Relaxed structures: Ti5C4O

In Ti5C4O, one C atom in 16 (site 1 of 2) was replaced by N, P or Cl. All runs used one cell of 40 atoms, in which the atoms and the lattice relaxed.

N substituting for C (site 1 of 2) in Ti5C4O (R-3m), 1 in 16, relaxed in r2SCAN:
{"group": "R3m", "cell": {"a": 6.106, "c": 37.415}, "sites": [["C", "3a", 0, 0, 0.3], ["C", "3a", 0, 0, 0.7003], ["C", "3a", 0, 0, 0.8987], ["C", "9b", 0.0002, 0.5001, 0.8988], ["C", "9b", 0.0002, 0.5001, 0.2999], ["C", "9b", 0.0008, 0.5004, 0.7003], ["C", "9b", 0.167, 0.334, 0.4343], ["N", "3a", 0, 0, 0.1017], ["O", "3a", 0, 0, 0.4996], ["O", "9b", 0.1678, 0.3355, 0.8332], ["Ti", "3a", 0, 0, 0.0001], ["Ti", "3a", 0, 0, 0.203], ["Ti", "3a", 0, 0, 0.3988], ["Ti", "3a", 0, 0, 0.601], ["Ti", "3a", 0, 0, 0.7971], ["Ti", "9b", 0, 0.5, 0.6011], ["Ti", "9b", 0.0003, 0.5002, 0.3991], ["Ti", "9b", 0.0004, 0.5002, 0.2028], ["Ti", "9b", 0.1669, 0.3338, 0.3334], ["Ti", "9b", 0.1689, 0.3377, 0.1303]]}

N substituting for C (site 1 of 2) in Ti5C4O (R-3m), 1 in 16, relaxed in PBEsol:
{"group": "R3m", "cell": {"a": 6.063, "c": 37.069}, "sites": [["C", "3a", 0, 0, 0.3], ["C", "3a", 0, 0, 0.7003], ["C", "3a", 0, 0, 0.8989], ["C", "9b", 0.0001, 0.5, 0.899], ["C", "9b", 0.0001, 0.5001, 0.3], ["C", "9b", 0.0006, 0.5003, 0.7002], ["C", "9b", 0.1669, 0.3339, 0.4341], ["N", "3a", 0, 0, 0.1014], ["O", "3a", 0, 0, 0.4996], ["O", "9b", 0.1678, 0.3355, 0.8332], ["Ti", "3a", 0, 0, 0], ["Ti", "3a", 0, 0, 0.2027], ["Ti", "3a", 0, 0, 0.3991], ["Ti", "3a", 0, 0, 0.6008], ["Ti", "3a", 0, 0, 0.7975], ["Ti", "9b", 0.0003, 0.5002, 0.2024], ["Ti", "9b", 0.1667, 0.3334, 0.9342], ["Ti", "9b", 0.1668, 0.3337, 0.7327], ["Ti", "9b", 0.167, 0.3339, 0.3334], ["Ti", "9b", 0.1684, 0.3367, 0.1306]]}

N substituting for C (site 1 of 2) in Ti5C4O (R-3m), 1 in 16, relaxed in r2SCAN+rVV10:
{"group": "R3m", "cell": {"a": 6.096, "c": 37.333}, "sites": [["C", "3a", 0, 0, 0.3], ["C", "3a", 0, 0, 0.7003], ["C", "3a", 0, 0, 0.8987], ["C", "9b", 0.0001, 0.5001, 0.8988], ["C", "9b", 0.0002, 0.5001, 0.2999], ["C", "9b", 0.0008, 0.5004, 0.7003], ["C", "9b", 0.167, 0.334, 0.4343], ["N", "3a", 0, 0, 0.1017], ["O", "3a", 0, 0, 0.4996], ["O", "9b", 0.1678, 0.3356, 0.8332], ["Ti", "3a", 0, 0, 0.0001], ["Ti", "3a", 0, 0, 0.2029], ["Ti", "3a", 0, 0, 0.3989], ["Ti", "3a", 0, 0, 0.601], ["Ti", "3a", 0, 0, 0.7973], ["Ti", "9b", 0, 0.5, 0.601], ["Ti", "9b", 0.0002, 0.5001, 0.3992], ["Ti", "9b", 0.0004, 0.5002, 0.2026], ["Ti", "9b", 0.1669, 0.3338, 0.3334], ["Ti", "9b", 0.1688, 0.3375, 0.1304]]}

N substituting for C (site 1 of 2) in Ti5C4O (R-3m), 1 in 16, relaxed in HSE06:
{"group": "R3m", "cell": {"a": 6.07, "c": 37.249}, "sites": [["C", "3a", 0, 0, 0.3001], ["C", "3a", 0, 0, 0.7002], ["C", "3a", 0, 0, 0.8987], ["C", "9b", 0.0002, 0.5001, 0.2999], ["C", "9b", 0.0004, 0.5002, 0.8989], ["C", "9b", 0.0008, 0.5004, 0.7003], ["C", "9b", 0.1672, 0.3344, 0.4342], ["N", "3a", 0, 0, 0.1017], ["O", "3a", 0, 0, 0.4998], ["O", "9b", 0.1679, 0.3358, 0.8332], ["Ti", "3a", 0, 0, 0], ["Ti", "3a", 0, 0, 0.2032], ["Ti", "3a", 0, 0, 0.3987], ["Ti", "3a", 0, 0, 0.6011], ["Ti", "3a", 0, 0, 0.7968], ["Ti", "9b", 0.0001, 0.5, 0.6011], ["Ti", "9b", 0.0002, 0.5001, 0.3991], ["Ti", "9b", 0.0008, 0.5004, 0.2029], ["Ti", "9b", 0.1669, 0.3339, 0.3334], ["Ti", "9b", 0.1696, 0.3392, 0.1302]]}

P substituting for C (site 1 of 2) in Ti5C4O (R-3m), 1 in 16, relaxed in r2SCAN:
{"group": "R3m", "cell": {"a": 6.17, "c": 37.747}, "sites": [["C", "3a", 0, 0, 0.2996], ["C", "3a", 0, 0, 0.6982], ["C", "3a", 0, 0, 0.8995], ["C", "9b", 0.0022, 0.5011, 0.8993], ["C", "9b", 0.1667, 0.3335, 0.6328], ["C", "9b", 0.1671, 0.3343, 0.0327], ["C", "9b", 0.1685, 0.3369, 0.4338], ["O", "3a", 0, 0, 0.5039], ["O", "9b", 0.0073, 0.5036, 0.5014], ["P", "3a", 0, 0, 0.1024], ["Ti", "3a", 0, 0, 0.2035], ["Ti", "3a", 0, 0, 0.3977], ["Ti", "3a", 0, 0, 0.6012], ["Ti", "3a", 0, 0, 0.7961], ["Ti", "3a", 0, 0, 0.9992], ["Ti", "9b", 0, 0.5, 0.601], ["Ti", "9b", 0.0019, 0.501, 0.9989], ["Ti", "9b", 0.0123, 0.5061, 0.3968], ["Ti", "9b", 0.167, 0.334, 0.537], ["Ti", "9b", 0.1863, 0.3727, 0.1326]]}

P substituting for C (site 1 of 2) in Ti5C4O (R-3m), 1 in 16, relaxed in PBEsol:
{"group": "R3m", "cell": {"a": 6.125, "c": 37.367}, "sites": [["C", "3a", 0, 0, 0.1005], ["C", "3a", 0, 0, 0.3019], ["C", "3a", 0, 0, 0.7004], ["C", "9b", 0.0002, 0.5001, 0.7005], ["C", "9b", 0.0005, 0.5003, 0.3006], ["C", "9b", 0.0027, 0.5013, 0.8997], ["C", "9b", 0.1678, 0.3356, 0.4338], ["O", "3a", 0, 0, 0.496], ["O", "9b", 0.1696, 0.3392, 0.8321], ["P", "3a", 0, 0, 0.8977], ["Ti", "3a", 0, 0, 0.0007], ["Ti", "3a", 0, 0, 0.2036], ["Ti", "3a", 0, 0, 0.399], ["Ti", "3a", 0, 0, 0.6019], ["Ti", "3a", 0, 0, 0.7968], ["Ti", "9b", 0.0381, 0.5191, 0.2001], ["Ti", "9b", 0.1668, 0.3336, 0.7326], ["Ti", "9b", 0.1671, 0.3342, 0.1301], ["Ti", "9b", 0.1678, 0.3357, 0.3345], ["Ti", "9b", 0.1732, 0.3464, 0.9364]]}

P substituting for C (site 1 of 2) in Ti5C4O (R-3m), 1 in 16, relaxed in r2SCAN+rVV10:
{"group": "R3m", "cell": {"a": 6.158, "c": 37.663}, "sites": [["C", "3a", 0, 0, 0.1006], ["C", "3a", 0, 0, 0.3018], ["C", "3a", 0, 0, 0.7005], ["C", "9b", 0.0001, 0.5001, 0.7005], ["C", "9b", 0.0009, 0.5004, 0.3006], ["C", "9b", 0.0035, 0.5017, 0.8995], ["C", "9b", 0.1678, 0.3356, 0.4341], ["O", "3a", 0, 0, 0.496], ["O", "9b", 0.1701, 0.3403, 0.832], ["P", "3a", 0, 0, 0.8975], ["Ti", "3a", 0, 0, 0.0008], ["Ti", "3a", 0, 0, 0.2038], ["Ti", "3a", 0, 0, 0.3989], ["Ti", "3a", 0, 0, 0.6022], ["Ti", "3a", 0, 0, 0.7967], ["Ti", "9b", 0.0004, 0.5002, 0.7964], ["Ti", "9b", 0.0389, 0.5194, 0.2006], ["Ti", "9b", 0.1667, 0.3334, 0.7324], ["Ti", "9b", 0.1677, 0.3353, 0.3345], ["Ti", "9b", 0.1729, 0.3457, 0.9365]]}

P substituting for C (site 1 of 2) in Ti5C4O (R-3m), 1 in 16, relaxed in HSE06:
{"group": "R3m", "cell": {"a": 6.134, "c": 37.579}, "sites": [["C", "3a", 0, 0, 0.1006], ["C", "3a", 0, 0, 0.3019], ["C", "3a", 0, 0, 0.7004], ["C", "9b", 0.0003, 0.5001, 0.7005], ["C", "9b", 0.001, 0.5005, 0.3006], ["C", "9b", 0.005, 0.5025, 0.8998], ["C", "9b", 0.1679, 0.3358, 0.434], ["O", "3a", 0, 0, 0.4955], ["O", "9b", 0.1701, 0.3402, 0.8318], ["P", "3a", 0, 0, 0.8972], ["Ti", "3a", 0, 0, 0.001], ["Ti", "3a", 0, 0, 0.2044], ["Ti", "3a", 0, 0, 0.3988], ["Ti", "3a", 0, 0, 0.6026], ["Ti", "3a", 0, 0, 0.7964], ["Ti", "9b", 0, 0.5, 0.3989], ["Ti", "9b", 0.0424, 0.5212, 0.2008], ["Ti", "9b", 0.1668, 0.3335, 0.1297], ["Ti", "9b", 0.1675, 0.3349, 0.3345], ["Ti", "9b", 0.1724, 0.3449, 0.9366]]}

Cl substituting for C (site 1 of 2) in Ti5C4O (R-3m), 1 in 16, relaxed in r2SCAN:
{"group": "R3m", "cell": {"a": 6.162, "c": 37.757}, "sites": [["C", "3a", 0, 0, 0.2997], ["C", "3a", 0, 0, 0.6982], ["C", "3a", 0, 0, 0.8991], ["C", "9b", 0.0004, 0.5002, 0.2994], ["C", "9b", 0.0017, 0.5009, 0.6998], ["C", "9b", 0.0022, 0.5011, 0.8993], ["C", "9b", 0.1691, 0.3381, 0.4333], ["Cl", "3a", 0, 0, 0.1043], ["O", "3a", 0, 0, 0.5052], ["O", "9b", 0.1667, 0.3335, 0.8339], ["Ti", "3a", 0, 0, 0.2037], ["Ti", "3a", 0, 0, 0.3984], ["Ti", "3a", 0, 0, 0.6011], ["Ti", "3a", 0, 0, 0.7954], ["Ti", "3a", 0, 0, 0.9993], ["Ti", "9b", 0, 0.5, 0.2034], ["Ti", "9b", 0.0006, 0.5003, 0.6009], ["Ti", "9b", 0.0032, 0.5016, 0.9983], ["Ti", "9b", 0.0185, 0.5092, 0.3958], ["Ti", "9b", 0.192, 0.3841, 0.1344]]}

Cl substituting for C (site 1 of 2) in Ti5C4O (R-3m), 1 in 16, relaxed in PBEsol:
{"group": "R3m", "cell": {"a": 6.118, "c": 37.372}, "sites": [["C", "3a", 0, 0, 0.1009], ["C", "3a", 0, 0, 0.3019], ["C", "3a", 0, 0, 0.7004], ["C", "9b", 0.0035, 0.5017, 0.9001], ["C", "9b", 0.1667, 0.3335, 0.0339], ["C", "9b", 0.1675, 0.335, 0.6336], ["C", "9b", 0.1677, 0.3353, 0.4339], ["Cl", "3a", 0, 0, 0.8958], ["O", "3a", 0, 0, 0.495], ["O", "9b", 0.0016, 0.5008, 0.4997], ["Ti", "3a", 0, 0, 0.0007], ["Ti", "3a", 0, 0, 0.204], ["Ti", "3a", 0, 0, 0.3991], ["Ti", "3a", 0, 0, 0.6013], ["Ti", "3a", 0, 0, 0.7966], ["Ti", "9b", 0.0484, 0.5242, 0.1986], ["Ti", "9b", 0.167, 0.334, 0.7326], ["Ti", "9b", 0.1672, 0.3344, 0.1304], ["Ti", "9b", 0.1682, 0.3364, 0.3349], ["Ti", "9b", 0.1756, 0.3513, 0.9372]]}

Cl substituting for C (site 1 of 2) in Ti5C4O (R-3m), 1 in 16, relaxed in r2SCAN+rVV10:
{"group": "R3m", "cell": {"a": 6.151, "c": 37.665}, "sites": [["C", "3a", 0, 0, 0.2997], ["C", "3a", 0, 0, 0.6982], ["C", "3a", 0, 0, 0.899], ["C", "9b", 0.0003, 0.5001, 0.2994], ["C", "9b", 0.0017, 0.5008, 0.6998], ["C", "9b", 0.0021, 0.5011, 0.8992], ["C", "9b", 0.169, 0.338, 0.4333], ["Cl", "3a", 0, 0, 0.1043], ["O", "3a", 0, 0, 0.5052], ["O", "9b", 0.1669, 0.3339, 0.8338], ["Ti", "3a", 0, 0, 0.2036], ["Ti", "3a", 0, 0, 0.3984], ["Ti", "3a", 0, 0, 0.601], ["Ti", "3a", 0, 0, 0.7956], ["Ti", "3a", 0, 0, 0.9993], ["Ti", "9b", 0.0003, 0.5001, 0.2033], ["Ti", "9b", 0.0006, 0.5003, 0.6008], ["Ti", "9b", 0.0031, 0.5016, 0.9983], ["Ti", "9b", 0.0182, 0.5091, 0.3959], ["Ti", "9b", 0.1918, 0.3836, 0.1345]]}

Cl substituting for C (site 1 of 2) in Ti5C4O (R-3m), 1 in 16, relaxed in HSE06:
{"group": "R3m", "cell": {"a": 6.128, "c": 37.577}, "sites": [["C", "3a", 0, 0, 0.101], ["C", "3a", 0, 0, 0.3019], ["C", "3a", 0, 0, 0.7004], ["C", "9b", 0.006, 0.503, 0.9003], ["C", "9b", 0.1668, 0.3336, 0.0339], ["C", "9b", 0.1675, 0.335, 0.6335], ["C", "9b", 0.1678, 0.3356, 0.434], ["Cl", "3a", 0, 0, 0.8954], ["O", "3a", 0, 0, 0.4942], ["O", "9b", 0.0009, 0.5005, 0.4992], ["Ti", "3a", 0, 0, 0.0009], ["Ti", "3a", 0, 0, 0.2053], ["Ti", "3a", 0, 0, 0.3988], ["Ti", "3a", 0, 0, 0.6019], ["Ti", "3a", 0, 0, 0.796], ["Ti", "9b", 0.0526, 0.5263, 0.1987], ["Ti", "9b", 0.167, 0.334, 0.7324], ["Ti", "9b", 0.1671, 0.3343, 0.13], ["Ti", "9b", 0.1683, 0.3365, 0.3351], ["Ti", "9b", 0.1755, 0.351, 0.9377]]}
